Relaxed structures: YCuSe2

In YCuSe2, a fraction x of the Cu atoms was replaced by Ag. Every composition used one cell of 8 atoms with 2 of these sites, and the atoms and the lattice relaxed.

YCuSe2 (C2/m), relaxed in LDA (VASP):
{"group": "C2/m", "cell": {"a": 14.23, "b": 3.984, "c": 6.871, "beta": 117.85}, "sites": [["Cu", "4i", 0.0686, 0, 0.4082], ["Se", "4i", 0.1167, 0.5, 0.2824], ["Se", "4i", 0.123, 0, 0.7971], ["Y", "4i", 0.2476, 0.5, 0.7415]]}

Y2CuAgSe4 (Cm), relaxed in PBEsol (our DFT code):
{"group": "Cm", "cell": {"a": 14.789, "b": 4.093, "c": 7.012, "beta": 117.66}, "sites": [["Ag", "2a", 0.4372, 0.5, 0.6019], ["Cu", "2a", 0.0667, 0, 0.3983], ["Se", "2a", 0.1207, 0.5, 0.2861], ["Se", "2a", 0.1321, 0, 0.8036], ["Se", "2a", 0.3701, 0, 0.721], ["Se", "2a", 0.3744, 0.5, 0.1912], ["Y", "2a", 0.2431, 0.5, 0.7362], ["Y", "2a", 0.2557, 0, 0.2615]]}

Y2CuAgSe4 (Cm), relaxed in LDA (VASP):
{"group": "Cm", "cell": {"a": 14.627, "b": 4.058, "c": 6.938, "beta": 117.81}, "sites": [["Ag", "2a", 0.4358, 0.5, 0.6012], ["Cu", "2a", 0.067, 0, 0.3981], ["Se", "2a", 0.1198, 0.5, 0.2833], ["Se", "2a", 0.1314, 0, 0.8031], ["Se", "2a", 0.3719, 0, 0.7255], ["Se", "2a", 0.3753, 0.5, 0.1911], ["Y", "2a", 0.2432, 0.5, 0.7362], ["Y", "2a", 0.2558, 0, 0.2616]]}

YAgSe2 (C2/m), relaxed in LDA (VASP):
{"group": "C2/m", "cell": {"a": 15.046, "b": 4.117, "c": 6.995, "beta": 117.67}, "sites": [["Ag", "4i", 0.0606, 0, 0.7349], ["Se", "4i", 0.132, 0.5, 0.9858], ["Se", "4i", 0.1333, 0, 0.4542], ["Y", "4i", 0.2408, 0.5, 0.7477]]}
